Relaxed structures from a DFT study of the intrinsic stacking fault on (111) in a random fcc Ag0.833Zn0.167 alloy

They can include metastable forms and reference structures, such as a clean host or a free molecule. Learned potentials proposed many of the starting structures, and made any amorphous part.

The alloy (Ag60Zn12), relaxed in r2SCAN:
72
Lattice="8.6202 -4.9768 0 0 9.9537 0 -1.4367 0.8295 14.1073" pbc="T T T"
Ag 4.271 -0.882 1.135
Zn 5.748 -3.317 1.164
Zn 1.417 -0.813 1.189
Ag 7.173 -0.839 1.171
Ag 2.85 1.608 1.164
Ag -0.017 1.668 1.196
Ag 5.742 1.659 1.183
Ag 1.453 4.15 1.202
Ag 4.349 4.165 1.203
Ag 7.173 4.204 1.196
Ag 2.939 6.648 1.189
Ag 0.035 6.684 1.176
Ag 7.071 -2.544 3.496
Ag 2.853 -0.034 3.516
Ag 5.687 -0.013 3.518
Ag 7.159 2.507 3.535
Ag -0.036 4.955 3.541
Ag 2.921 4.997 3.546
Zn 5.745 4.985 3.521
Ag 1.464 7.452 3.522
Zn 4.293 7.464 3.534
Ag 0.002 9.939 3.531
Ag 1.409 2.516 3.621
Ag 4.28 2.518 3.555
Ag 4.32 5.815 5.837
Ag 7.204 -4.098 5.88
Ag 5.719 -1.638 5.856
Ag 7.187 0.82 5.876
Ag 4.276 0.878 5.902
Zn -0.041 3.312 5.857
Zn 2.884 3.307 5.889
Ag 5.746 3.359 5.861
Ag 1.442 5.704 5.888
Ag 0.031 8.288 5.899
Ag 2.859 8.29 5.904
Ag 1.405 0.883 5.954
Ag 7.232 -0.869 8.176
Ag 5.773 1.655 8.234
Ag 1.434 4.058 8.188
Ag 4.279 4.111 8.192
Ag 7.232 4.19 8.231
Ag 5.749 6.632 8.233
Ag 0.042 6.669 8.242
Zn 1.444 9.103 8.238
Ag 4.285 -0.864 8.272
Zn -0.017 1.641 8.254
Ag 2.824 1.58 8.266
Ag 2.889 6.608 8.284
Ag 0.037 0.014 10.55
Zn 4.342 -2.498 10.583
Ag 7.167 -2.493 10.557
Ag 5.767 -0.011 10.568
Ag 1.437 2.483 10.596
Ag 4.309 2.503 10.569
Ag 7.216 2.516 10.601
Zn 2.877 4.946 10.558
Ag 0.05 4.982 10.561
Ag 5.68 5.005 10.58
Ag 1.542 7.442 10.606
Ag 2.887 -0.06 10.652
Ag 5.675 -1.665 12.922
Ag 4.256 0.835 12.937
Ag 7.181 0.848 12.932
Zn 1.44 0.869 12.932
Ag -0.017 3.318 12.933
Ag 2.859 3.339 12.912
Ag 5.756 3.342 12.939
Ag 1.441 5.82 12.927
Ag 4.269 5.866 12.901
Ag 7.248 -4.151 12.953
Zn 2.893 -1.658 12.953
Ag 0.113 8.372 12.964

The alloy (Ag60Zn12), relaxed in r2SCAN:
72
Lattice="8.6202 -4.9768 0 0 9.9537 0 0 -1.659 14.1051" pbc="T T T"
Ag 5.698 -1.664 1.143
Zn 7.193 -4.138 1.153
Ag 8.588 -1.695 1.157
Zn 2.866 -1.647 1.209
Ag 1.431 0.776 1.162
Ag 4.253 0.802 1.159
Ag 7.157 0.852 1.208
Ag 2.867 3.321 1.177
Ag 5.788 3.396 1.233
Ag 1.459 5.82 1.173
Ag 4.336 5.845 1.173
Ag 0.007 8.294 1.185
Ag 8.511 -4.993 3.501
Ag 4.267 -2.487 3.534
Ag 7.117 -2.517 3.477
Ag 8.61 0.008 3.525
Ag 1.413 2.463 3.533
Ag 4.365 2.499 3.521
Zn 7.199 2.485 3.53
Zn 5.707 5.003 3.536
Ag 1.415 7.473 3.522
Ag 2.84 0.015 3.594
Ag 5.731 0.031 3.557
Ag 2.903 4.953 3.554
Ag 7.149 -4.119 5.844
Ag 5.752 3.326 5.819
Ag 5.718 -1.608 5.9
Zn 1.394 0.821 5.854
Zn 4.316 0.817 5.882
Ag 7.19 0.87 5.861
Ag 2.881 3.209 5.888
Ag 0.005 3.306 5.867
Ag 1.465 5.807 5.902
Ag 4.293 5.813 5.919
Ag 0.017 8.349 5.874
Ag 2.837 -1.592 5.963
Ag 7.215 -0.832 8.231
Ag 0.048 1.62 8.169
Ag 2.87 1.564 8.185
Ag 5.715 1.624 8.185
Ag 7.183 4.145 8.214
Ag 1.48 4.179 8.237
Zn 2.878 6.628 8.236
Ag 0.046 6.681 8.232
Ag 5.729 -3.348 8.274
Ag 4.269 -0.909 8.274
Zn 1.426 -0.847 8.263
Ag 4.327 4.121 8.282
Ag 8.61 -4.985 10.537
Ag 7.208 -2.498 10.569
Ag 2.884 -0.009 10.599
Ag 5.753 0.014 10.567
Zn 4.314 2.445 10.556
Ag 1.489 2.488 10.561
Ag 7.117 2.515 10.566
Ag 0.041 5.002 10.601
Ag 2.976 4.957 10.598
Zn 5.788 4.973 10.583
Ag 1.476 7.478 10.551
Ag 4.327 -2.552 10.656
Ag 7.128 -4.164 12.904
Ag 5.716 -1.659 12.932
Zn 2.874 -1.636 12.937
Ag 1.439 0.805 12.925
Ag 4.321 0.838 12.924
Ag 7.206 0.836 12.936
Ag 0.012 3.328 12.934
Ag 2.898 3.326 12.906
Ag 5.719 3.36 12.894
Ag 0.002 8.301 12.925
Zn 4.303 5.83 12.961
Ag 1.562 5.884 12.967

The alloy (Ag60Zn12), relaxed in r2SCAN:
72
Lattice="8.6202 -4.9768 0 0 9.9537 0 1.4367 0.8295 14.1046" pbc="T T T"
Ag 1.471 0.804 1.134
Zn 7.182 5.801 1.142
Ag 5.736 -1.71 1.191
Ag 8.621 -1.691 1.153
Ag 4.294 0.817 1.164
Ag 7.175 0.817 1.176
Ag 2.895 3.35 1.182
Ag 5.777 3.375 1.195
Ag 8.61 3.364 1.205
Ag 1.446 5.85 1.167
Ag 4.338 5.857 1.164
Zn 2.884 8.332 1.185
Ag 8.505 -3.389 3.447
Ag 7.159 -0.851 3.532
Ag 4.309 -0.819 3.519
Ag 2.854 1.69 3.544
Ag 8.613 1.667 3.527
Ag 1.445 4.145 3.533
Zn 7.173 4.144 3.509
Ag 2.918 6.667 3.497
Zn 5.732 6.66 3.533
Ag 1.433 9.133 3.521
Ag 5.76 1.707 3.559
Ag 4.378 4.18 3.586
Zn 2.854 3.326 5.85
Ag 7.111 5.761 5.8
Ag 5.702 -1.667 5.907
Ag 8.602 -1.663 5.86
Ag 7.157 0.836 5.908
Ag 1.428 0.888 5.889
Ag 4.266 0.906 5.935
Zn 5.754 3.29 5.883
Ag 8.575 3.333 5.851
Ag 1.448 5.799 5.873
Ag 4.294 5.763 5.887
Ag 2.864 8.322 5.902
Ag 8.596 -3.331 8.219
Zn 4.301 -0.854 8.231
Zn 2.85 1.638 8.242
Ag 8.642 1.648 8.24
Ag 1.477 4.104 8.175
Ag 4.298 4.059 8.156
Ag 7.14 4.106 8.198
Ag 2.901 6.674 8.247
Ag 1.462 9.162 8.238
Ag 7.149 -0.873 8.277
Ag 5.692 1.572 8.253
Ag 5.749 6.602 8.291
Ag 2.911 0.014 10.538
Ag 1.419 2.474 10.535
Zn 7.207 -2.51 10.585
Ag 8.642 -0.019 10.568
Ag 4.32 2.483 10.574
Ag 7.187 2.49 10.573
Zn 5.747 4.938 10.563
Ag 2.933 4.977 10.551
Ag 8.548 4.995 10.568
Ag 1.475 7.488 10.611
Ag 4.409 7.451 10.606
Ag 5.759 -0.057 10.654
Ag 8.564 -1.678 12.91
Ag 1.443 0.836 12.922
Ag 7.151 0.811 12.944
Zn 4.329 0.865 12.925
Ag 2.883 3.299 12.907
Ag 5.754 3.32 12.911
Ag 8.648 3.321 12.94
Ag 1.457 5.809 12.923
Ag 4.333 5.82 12.91
Ag 7.153 5.845 12.887
Zn 5.753 -1.635 12.964
Ag 3.004 8.389 12.974

The alloy (Ag60Zn12), relaxed in r2SCAN:
72
Lattice="8.6202 -4.9768 0 0 9.9537 0 -1.4367 0.8295 14.1135" pbc="T T T"
Ag 4.321 5.86 1.144
Ag 5.72 -1.712 1.166
Zn 2.854 -1.635 1.165
Ag 1.455 0.799 1.153
Ag 4.269 0.82 1.163
Ag 7.154 0.816 1.175
Ag -0.022 3.272 1.152
Ag 2.874 3.339 1.189
Ag 5.768 3.371 1.168
Ag 1.423 5.837 1.174
Zn 7.185 5.798 1.155
Ag -0.019 8.329 1.193
Ag 4.288 -0.856 3.474
Ag 7.135 -0.862 3.522
Ag -0.097 1.582 3.487
Ag 5.716 1.698 3.535
Ag 1.394 4.122 3.528
Zn 7.193 4.145 3.504
Ag 4.359 4.184 3.521
Ag 2.887 6.63 3.49
Zn 5.747 6.623 3.516
Ag -0.031 6.654 3.534
Ag 1.425 9.108 3.523
Ag 2.843 1.696 3.6
Ag 5.789 4.968 5.807
Ag 4.35 7.434 5.832
Ag 7.248 -2.493 5.889
Ag 0.076 0.043 5.938
Ag 2.899 0.018 5.88
Ag 5.73 0.021 5.875
Zn 1.426 2.501 5.856
Zn 4.312 2.479 5.881
Ag 7.171 2.523 5.857
Ag 2.88 4.894 5.864
Ag 0.012 4.981 5.87
Ag 1.483 7.467 5.914
Ag 5.778 -3.321 8.21
Ag 7.19 -0.826 8.228
Ag 2.788 1.61 8.174
Zn -0.004 1.665 8.243
Ag 5.727 1.665 8.204
Ag 1.427 4.103 8.217
Ag 4.32 4.112 8.185
Ag 7.245 4.192 8.239
Ag 0.021 6.676 8.237
Zn 1.449 9.097 8.238
Ag 4.265 -0.872 8.268
Ag 2.904 6.596 8.284
Zn 4.344 -2.5 10.568
Ag 7.161 -2.492 10.557
Ag 0.029 0.016 10.552
Ag 2.876 -0.041 10.625
Ag 5.75 0.002 10.579
Ag 1.436 2.479 10.571
Ag 4.294 2.499 10.56
Ag 7.204 2.513 10.599
Zn 2.869 4.941 10.567
Ag 0.046 4.99 10.582
Ag 5.671 5.005 10.572
Ag 1.536 7.451 10.593
Ag 7.183 -4.142 12.93
Ag 5.68 -1.676 12.911
Zn 2.861 -1.624 12.943
Ag 4.252 0.816 12.943
Ag 7.186 0.834 12.936
Zn 1.437 0.865 12.932
Ag 0.003 3.295 12.923
Ag 2.865 3.325 12.909
Ag 5.763 3.317 12.933
Ag 1.448 5.824 12.923
Ag 4.271 5.853 12.884
Ag 0.112 8.373 12.965

The alloy (Ag60Zn12), relaxed in r2SCAN:
72
Lattice="8.6202 -4.9768 0 0 9.9537 0 0 -1.659 14.1052" pbc="T T T"
Zn 7.174 -4.149 1.147
Ag 8.597 -1.705 1.147
Ag 4.318 5.864 1.128
Ag 5.717 -1.711 1.18
Zn 2.859 -1.643 1.178
Ag 1.46 0.798 1.162
Ag 4.273 0.814 1.173
Ag 7.162 0.823 1.167
Ag 2.874 3.33 1.188
Ag 5.774 3.377 1.153
Ag 8.605 3.358 1.219
Ag 1.428 5.834 1.176
Ag 8.516 -3.381 3.469
Zn 5.727 -3.324 3.514
Ag 1.438 -0.837 3.539
Ag 4.284 -0.841 3.511
Ag 7.132 -0.836 3.511
Ag 5.721 1.717 3.523
Ag 8.592 1.679 3.541
Ag 1.391 4.125 3.521
Ag 4.355 4.188 3.498
Zn 7.183 4.157 3.508
Ag 2.896 6.634 3.494
Ag 2.842 1.696 3.622
Ag 7.16 -2.472 5.836
Zn 1.388 2.483 5.845
Ag 5.756 4.98 5.807
Ag 4.299 -2.483 5.864
Ag 0.022 0.053 5.88
Ag 5.716 0.073 5.868
Zn 4.327 2.495 5.875
Ag 7.179 2.539 5.861
Ag 2.879 4.875 5.851
Ag 0.004 4.964 5.872
Ag 1.478 7.452 5.894
Ag 2.845 0.06 5.969
Ag 7.175 -4.165 8.229
Zn 2.897 -1.678 8.23
Ag 5.721 -1.638 8.213
Zn 1.409 0.795 8.246
Ag 7.228 0.836 8.224
Ag 2.86 3.231 8.157
Ag 0.028 3.261 8.18
Ag 5.719 3.323 8.229
Ag 1.491 5.805 8.238
Ag 4.318 5.827 8.223
Ag 0.083 8.32 8.213
Ag 4.289 0.823 8.257
Ag 2.873 -0.038 10.538
Ag 1.487 2.449 10.532
Zn 5.774 4.989 10.549
Ag 8.591 -4.971 10.561
Ag 4.312 -2.529 10.616
Ag 7.178 -2.483 10.57
Ag 5.766 0.032 10.582
Zn 4.331 2.457 10.565
Ag 7.148 2.53 10.561
Ag 3 4.894 10.59
Ag 0.06 4.969 10.588
Ag 1.463 7.457 10.59
Ag 7.116 -4.167 12.909
Ag 5.698 -1.679 12.941
Zn 2.876 -1.639 12.933
Ag 1.447 0.791 12.915
Ag 4.306 0.818 12.905
Ag 7.225 0.827 12.926
Ag 0.014 3.306 12.923
Ag 2.881 3.308 12.908
Ag 8.616 3.322 12.949
Ag 5.707 3.361 12.858
Zn 4.307 5.843 12.928
Ag 1.555 5.872 12.974

The alloy (Ag60Zn12), relaxed in r2SCAN:
72
Lattice="8.6202 -4.9768 0 0 9.9537 0 1.4367 0.8295 14.1123" pbc="T T T"
Ag 1.465 0.815 1.138
Ag 7.164 0.823 1.15
Ag 4.319 5.865 1.132
Ag 5.723 -1.71 1.171
Ag 8.622 -1.686 1.154
Ag 4.281 0.809 1.167
Ag 2.887 3.349 1.177
Ag 5.775 3.372 1.167
Ag 8.6 3.364 1.206
Ag 1.443 5.842 1.171
Zn 7.189 5.802 1.165
Zn 2.871 8.317 1.178
Ag 8.517 -3.377 3.466
Ag 4.286 -0.848 3.508
Ag 7.135 -0.835 3.503
Ag 5.722 1.709 3.526
Ag 8.591 1.679 3.525
Ag 1.398 4.13 3.523
Ag 4.357 4.188 3.514
Zn 7.182 4.156 3.511
Ag 2.901 6.633 3.504
Zn 5.727 6.638 3.521
Ag 1.439 9.122 3.512
Ag 2.842 1.694 3.598
Ag 7.154 -2.47 5.835
Zn 1.389 2.484 5.837
Ag 5.75 4.98 5.819
Ag 5.708 0.05 5.872
Ag 8.617 -0.01 5.863
Ag 2.835 0.052 5.937
Zn 4.312 2.474 5.866
Ag 7.173 2.524 5.856
Ag 2.873 4.872 5.865
Ag 8.633 5.026 5.863
Ag 1.465 7.461 5.874
Ag 4.293 7.461 5.889
Ag 8.659 -1.701 8.163
Ag 4.256 0.745 8.245
Zn 1.423 0.808 8.227
Ag 7.187 0.808 8.227
Ag 2.861 3.224 8.169
Ag 5.707 3.277 8.195
Ag 8.658 3.351 8.204
Ag 1.46 5.831 8.209
Ag 7.18 5.799 8.217
Zn 2.881 8.276 8.213
Ag 5.716 -1.696 8.253
Ag 4.317 5.774 8.261
Ag 8.645 -3.345 10.521
Zn 4.308 4.145 10.536
Ag 2.922 6.641 10.547
Ag 1.479 9.117 10.512
Ag 7.193 -0.897 10.581
Ag 2.902 1.657 10.59
Ag 5.72 1.669 10.581
Ag 8.609 1.657 10.569
Ag 1.484 4.154 10.553
Ag 7.116 4.175 10.566
Zn 5.782 6.625 10.562
Ag 4.366 -0.87 10.661
Ag 4.363 5.845 12.839
Ag 8.629 -1.66 12.943
Zn 5.757 -1.645 12.94
Ag 1.451 0.845 12.932
Ag 7.131 0.785 12.918
Ag 2.928 3.331 12.891
Ag 5.742 3.303 12.922
Ag 8.638 3.331 12.906
Ag 1.46 5.833 12.924
Ag 7.191 5.866 12.911
Zn 4.326 0.84 12.952
Ag 2.959 8.373 12.996

The alloy (Ag60Zn12), relaxed in r2SCAN:
72
Lattice="8.6171 -4.9751 0 0 9.9502 0 -1.4362 0.8292 14.1021" pbc="T T T"
Ag 1.485 4.184 1.121
Ag 4.216 -0.896 1.21
Ag 7.202 -0.819 1.209
Ag 2.831 1.642 1.177
Ag 5.723 1.641 1.18
Ag 0.011 1.667 1.179
Ag 7.216 4.14 1.172
Ag 4.305 4.195 1.158
Zn 2.886 6.613 1.173
Ag 0.04 6.651 1.192
Zn 1.408 9.132 1.176
Ag 5.739 -3.279 1.257
Ag 1.514 7.485 3.45
Zn 7.225 -2.481 3.534
Ag 5.755 -0.053 3.543
Ag 0.016 0.007 3.52
Ag 2.874 0.011 3.533
Ag 4.292 2.523 3.517
Ag 7.17 2.468 3.542
Ag 2.881 5.045 3.512
Ag 5.766 5.038 3.548
Zn 4.34 -2.471 3.55
Ag 1.398 2.517 3.553
Ag -0.001 4.996 3.604
Ag 0.043 8.195 5.849
Ag 7.214 -4.119 5.873
Ag 5.761 -1.646 5.85
Ag 1.427 0.801 5.949
Zn 7.176 0.827 5.897
Ag 4.328 0.853 5.873
Ag 2.86 3.35 5.886
Ag 5.778 3.316 5.878
Ag -0.016 3.362 5.916
Zn 1.445 5.775 5.869
Ag 4.294 5.821 5.876
Ag 2.867 8.268 5.852
Ag 5.808 -3.314 8.247
Ag 4.261 -0.831 8.214
Ag 5.747 1.643 8.203
Zn 0.007 1.659 8.212
Ag 1.435 4.144 8.242
Ag 4.33 4.144 8.243
Ag 7.269 4.159 8.193
Ag 0.009 6.595 8.185
Ag 2.855 6.643 8.201
Zn 1.443 9.09 8.233
Ag 7.208 -0.872 8.298
Ag 2.794 1.637 8.263
Ag 0 0.024 10.509
Ag 4.339 -2.495 10.57
Zn 7.146 -2.492 10.604
Ag 2.844 -0.025 10.582
Ag 5.773 -0.023 10.572
Ag 1.271 2.548 10.603
Ag 4.256 2.473 10.582
Ag 7.178 2.467 10.559
Zn -0.01 5.004 10.589
Ag 2.813 4.989 10.602
Ag 5.754 4.971 10.577
Ag 1.403 7.439 10.576
Ag 7.218 -4.115 12.908
Ag 5.782 -1.669 12.927
Ag 1.417 0.84 12.943
Ag 4.303 0.798 12.941
Ag 7.26 0.788 12.887
Zn -0.016 3.344 12.933
Ag 2.796 3.343 12.935
Ag 5.739 3.287 12.921
Zn 1.431 5.805 12.907
Ag 4.302 5.79 12.932
Ag 2.852 8.226 12.96
Ag 0.026 8.285 12.985

The alloy (Ag60Zn12), relaxed in r2SCAN:
72
Lattice="8.6171 -4.9751 0 0 9.9502 0 0 -1.6584 14.108" pbc="T T T"
Ag 2.854 3.351 1.1
Ag 1.551 5.868 1.134
Ag 5.714 -1.677 1.161
Zn 2.88 -1.62 1.182
Ag 1.424 0.848 1.19
Ag 4.306 0.813 1.173
Ag 7.224 0.85 1.157
Ag 0.007 3.326 1.158
Ag 5.71 3.344 1.221
Zn 4.327 5.801 1.181
Ag 0.045 8.33 1.177
Ag 7.14 -4.162 1.257
Ag 4.328 -2.523 3.471
Zn 0.021 0.012 3.53
Ag 2.851 -0.026 3.519
Ag 5.764 0.016 3.515
Ag 7.191 2.579 3.529
Ag 0.029 4.988 3.512
Ag 2.945 4.962 3.487
Ag 1.449 7.483 3.52
Ag 7.223 -2.51 3.56
Ag 1.438 2.5 3.591
Ag 4.295 2.497 3.557
Zn 5.766 4.989 3.552
Ag 7.197 -4.139 5.844
Ag 2.865 -1.7 5.938
Ag 5.757 -1.65 5.871
Ag 4.298 0.837 5.889
Ag 7.218 0.82 5.864
Ag 1.428 0.862 5.89
Zn 0.002 3.317 5.895
Zn 2.872 3.281 5.888
Ag 5.73 3.326 5.875
Ag 1.477 5.705 5.87
Ag 4.31 5.78 5.856
Ag 0.029 8.315 5.867
Ag 5.699 -3.327 8.227
Zn 1.433 -0.832 8.202
Ag 7.179 -0.849 8.193
Ag 2.866 1.649 8.237
Ag 5.763 1.651 8.236
Ag 1.438 4.106 8.198
Ag 4.288 4.152 8.199
Ag 0.071 6.646 8.197
Zn 2.881 6.601 8.239
Ag 4.224 -0.863 8.263
Ag 0.026 1.61 8.277
Ag 7.232 4.148 8.251
Ag 1.426 7.498 10.5
Zn 8.574 -4.976 10.586
Ag 4.278 -2.511 10.597
Ag 7.221 -2.515 10.566
Ag 5.696 -0.014 10.571
Ag 8.599 -0.019 10.562
Ag 2.708 0.056 10.596
Zn 1.423 2.515 10.574
Ag 4.25 2.501 10.597
Ag 7.169 2.493 10.59
Ag 2.84 4.953 10.578
Ag 5.759 4.966 10.599
Ag 7.217 -4.152 12.92
Ag 5.777 -1.672 12.918
Zn 1.425 0.827 12.928
Ag 4.252 0.83 12.913
Ag 7.168 0.839 12.932
Ag 0.119 3.278 12.896
Zn 2.873 3.304 12.901
Ag 8.614 3.381 12.893
Ag 1.427 5.835 12.917
Ag 2.857 -1.654 12.954
Ag 5.675 3.318 12.989
Ag 4.251 5.759 13

The alloy (Ag60Zn12), relaxed in r2SCAN:
72
Lattice="8.6171 -4.9751 0 0 9.9502 0 1.4362 0.8292 14.1069" pbc="T T T"
Ag 8.655 3.324 1.144
Ag 2.905 3.386 1.103
Ag 1.554 5.868 1.133
Ag 5.658 -1.726 1.196
Ag 8.652 -1.663 1.176
Ag 4.31 0.809 1.167
Ag 7.227 0.796 1.168
Ag 1.436 0.867 1.165
Ag 5.764 3.299 1.181
Zn 4.327 5.789 1.191
Ag 7.146 5.826 1.246
Zn 2.853 8.339 1.17
Zn 8.653 -3.308 3.521
Ag 7.172 -0.929 3.505
Ag 4.304 -0.813 3.522
Ag 8.659 1.639 3.535
Ag 2.877 1.715 3.519
Ag 5.762 1.657 3.531
Ag 1.442 4.153 3.533
Ag 4.365 4.223 3.512
Ag 7.231 4.186 3.529
Ag 2.949 6.642 3.501
Ag 1.461 9.15 3.484
Zn 5.76 6.641 3.556
Ag 1.422 0.86 5.844
Ag 7.162 5.839 5.826
Ag 5.689 -1.689 5.87
Ag 8.633 -1.626 5.878
Ag 4.264 0.815 5.937
Ag 7.18 0.817 5.862
Ag 5.746 3.334 5.885
Ag 8.64 3.295 5.876
Ag 2.888 3.4 5.909
Zn 1.441 5.797 5.877
Zn 4.311 5.787 5.856
Ag 2.863 8.214 5.873
Zn 4.304 -0.853 8.239
Ag 7.123 -0.834 8.236
Ag 8.611 1.628 8.187
Zn 2.852 1.659 8.193
Ag 4.31 4.147 8.242
Ag 7.201 4.148 8.234
Ag 2.876 6.597 8.185
Ag 5.732 6.637 8.195
Ag 1.499 9.14 8.201
Ag 8.665 -3.314 8.256
Ag 5.652 1.628 8.257
Ag 1.461 4.104 8.289
Ag 2.862 0.035 10.497
Ag 1.42 7.437 10.544
Ag 7.202 -2.494 10.604
Ag 5.711 -0.024 10.597
Ag 8.659 -0.028 10.58
Zn 1.398 2.488 10.587
Ag 4.142 2.543 10.591
Ag 7.132 2.467 10.562
Zn 2.863 5.005 10.577
Ag 5.689 4.988 10.6
Ag 8.606 4.974 10.601
Ag 4.282 7.44 10.564
Ag 8.657 -1.661 12.94
Ag 4.293 0.828 12.944
Ag 7.204 0.798 12.929
Ag 1.434 0.889 12.895
Zn 2.876 3.32 12.931
Ag 5.692 3.306 12.907
Ag 8.61 3.295 12.92
Ag 1.561 5.761 12.904
Zn 4.311 5.792 12.889
Ag 2.866 8.314 12.896
Ag 5.685 -1.714 12.996
Ag 7.113 5.798 12.991

The alloy (Ag60Zn12), relaxed in r2SCAN:
72
Lattice="8.6171 -4.9751 0 0 9.9502 0 -1.4362 0.8292 14.0919" pbc="T T T"
Ag 2.885 3.386 1.114
Ag 1.536 5.859 1.147
Ag 5.673 -1.719 1.211
Zn 2.849 -1.607 1.174
Ag 4.298 0.805 1.168
Ag 7.208 0.791 1.169
Ag 1.42 0.857 1.15
Ag 0.03 3.312 1.194
Ag 5.751 3.305 1.19
Zn 4.326 5.793 1.187
Ag 7.144 5.824 1.243
Ag 0.023 8.299 1.156
Zn 5.794 -3.301 3.546
Ag 7.208 -0.897 3.536
Ag 1.453 -0.814 3.496
Ag 4.325 -0.821 3.527
Zn 0.044 1.653 3.522
Ag 2.84 1.691 3.503
Ag 5.742 1.668 3.522
Ag 4.321 4.214 3.505
Ag 7.218 4.209 3.549
Ag 0.004 6.619 3.522
Ag 2.948 6.663 3.459
Ag 1.444 4.181 3.577
Ag 4.345 7.417 5.835
Ag 7.23 -2.508 5.86
Ag 0.063 0 5.918
Ag 2.892 -0.028 5.891
Ag 5.803 -0.012 5.891
Ag 1.417 2.541 5.865
Ag 4.271 2.508 5.861
Ag 7.196 2.466 5.862
Zn 0.003 5.001 5.862
Zn 2.875 4.972 5.871
Ag 5.727 4.972 5.861
Ag 1.461 7.39 5.86
Ag 4.295 -0.835 8.232
Zn 0 1.644 8.194
Ag 2.754 1.614 8.241
Ag 5.698 1.662 8.222
Ag 7.216 4.15 8.202
Ag 1.43 4.172 8.165
Ag 4.281 4.157 8.206
Ag 0.001 6.631 8.224
Ag 2.894 6.653 8.202
Zn 1.445 9.076 8.225
Ag 5.821 -3.312 8.263
Ag 7.247 -0.87 8.261
Ag -0.013 0.034 10.481
Ag 4.333 -2.496 10.605
Zn 7.144 -2.488 10.585
Ag 2.843 -0.026 10.574
Ag 5.797 -0.031 10.573
Ag 4.24 2.473 10.568
Ag 7.16 2.469 10.566
Ag 1.26 2.558 10.557
Zn -0.008 5.002 10.567
Ag 2.801 4.987 10.583
Ag 5.713 4.966 10.586
Ag 1.412 7.447 10.576
Ag 7.167 -4.094 12.871
Ag 5.784 -1.663 12.933
Ag 1.416 0.831 12.917
Ag 4.326 0.797 12.914
Zn -0.014 3.315 12.921
Ag 2.8 3.311 12.901
Ag 5.727 3.299 12.921
Ag -1.314 5.759 12.901
Zn 1.428 5.79 12.882
Ag -0.006 8.317 12.906
Ag 4.232 5.798 12.98
Ag 2.818 8.244 12.995

The alloy (Ag60Zn12), relaxed in r2SCAN:
72
Lattice="8.6171 -4.9751 0 0 9.9502 0 0 -1.6584 14.107" pbc="T T T"
Ag 7.217 0.8 1.15
Ag 1.424 0.856 1.149
Ag 2.885 3.377 1.099
Ag 1.537 5.852 1.145
Ag 7.141 -4.12 1.237
Ag 5.669 -1.716 1.201
Zn 2.848 -1.593 1.173
Ag 4.301 0.803 1.179
Ag 0.028 3.311 1.173
Ag 5.75 3.31 1.172
Zn 4.328 5.788 1.173
Ag 0.02 8.306 1.16
Ag 2.951 6.663 3.445
Zn 5.78 -3.304 3.543
Ag 7.199 -0.884 3.509
Ag 1.453 -0.811 3.5
Ag 4.319 -0.822 3.54
Zn 0.043 1.657 3.508
Ag 2.842 1.689 3.508
Ag 5.752 1.678 3.512
Ag 4.316 4.213 3.494
Ag 7.204 4.213 3.542
Ag 0.006 6.623 3.516
Ag 1.436 4.173 3.572
Ag 7.19 -2.489 5.811
Ag 1.473 7.39 5.844
Ag 4.299 -2.519 5.86
Ag 0.033 0.029 5.869
Ag 2.862 -0.022 5.931
Ag 5.785 0.016 5.869
Zn 8.608 0.008 5.857
Ag 1.426 2.531 5.868
Ag 4.295 2.515 5.851
Ag 7.227 2.49 5.873
Zn 2.878 4.934 5.863
Ag 5.719 4.985 5.863
Ag 1.447 5.79 8.144
Ag 7.205 -4.163 8.232
Zn 2.894 -1.683 8.215
Ag 5.716 -1.686 8.213
Ag 4.26 0.778 8.226
Ag 7.203 0.828 8.201
Zn 1.415 0.859 8.198
Ag 0.001 3.291 8.211
Ag 2.841 3.259 8.247
Ag 5.742 3.291 8.218
Ag 4.267 5.784 8.206
Ag 0.1 8.363 8.242
Ag 2.697 0.042 10.518
Ag 1.435 7.446 10.539
Zn 8.565 -4.955 10.565
Ag 4.273 -2.48 10.562
Ag 7.22 -2.511 10.581
Ag 5.72 -0.001 10.572
Zn 1.412 2.475 10.557
Ag 4.264 2.478 10.604
Ag 7.183 2.513 10.574
Ag 2.846 4.913 10.617
Ag 0.001 4.951 10.559
Ag 5.745 4.985 10.587
Ag 7.217 -4.149 12.927
Ag 5.767 -1.682 12.927
Ag 2.86 -1.649 12.93
Zn 1.43 0.819 12.909
Ag 4.244 0.813 12.905
Ag 7.176 0.823 12.92
Ag 0.13 3.271 12.894
Zn 2.869 3.295 12.899
Ag 8.608 3.378 12.884
Ag 1.433 5.826 12.942
Ag 5.675 3.318 12.974
Ag 4.257 5.768 13.001
